Relaxed crystal structures

Y3Ni6Ge2 (Im-3m), relaxed in r2SCAN:
{"group": "Im-3m", "cell": {"a": 8.81}, "sites": [["Y", "12e", 0.2882, 0, 0], ["Ni", "24h", 0, 0.3338, 0.3338], ["Ge", "8c", 0.25, 0.25, 0.25]]}

Lu3Ni6Si2 (Im-3m), relaxed in r2SCAN:
{"group": "Im-3m", "cell": {"a": 8.59}, "sites": [["Lu", "12e", 0.286, 0, 0], ["Ni", "24h", 0, 0.3306, 0.3306], ["Si", "8c", 0.25, 0.25, 0.25]]}

Y3Ni6Ga2 (Im-3m), relaxed in r2SCAN:
{"group": "Im-3m", "cell": {"a": 8.85}, "sites": [["Y", "12e", 0.2929, 0, 0], ["Ni", "24h", 0, 0.3349, 0.3349], ["Ga", "8c", 0.25, 0.25, 0.25]]}

Sc3Ni6Ge2 (Im-3m), relaxed in r2SCAN:
{"group": "Im-3m", "cell": {"a": 8.507}, "sites": [["Sc", "12e", 0.285, 0, 0], ["Ni", "24h", 0, 0.3394, 0.3394], ["Ge", "8c", 0.25, 0.25, 0.25]]}

Y3Ni6In2 (Im-3m), relaxed in r2SCAN:
{"group": "Im-3m", "cell": {"a": 9.111}, "sites": [["Y", "12e", 0.2958, 0, 0], ["Ni", "24h", 0, 0.3437, 0.3437], ["In", "8c", 0.25, 0.25, 0.25]]}
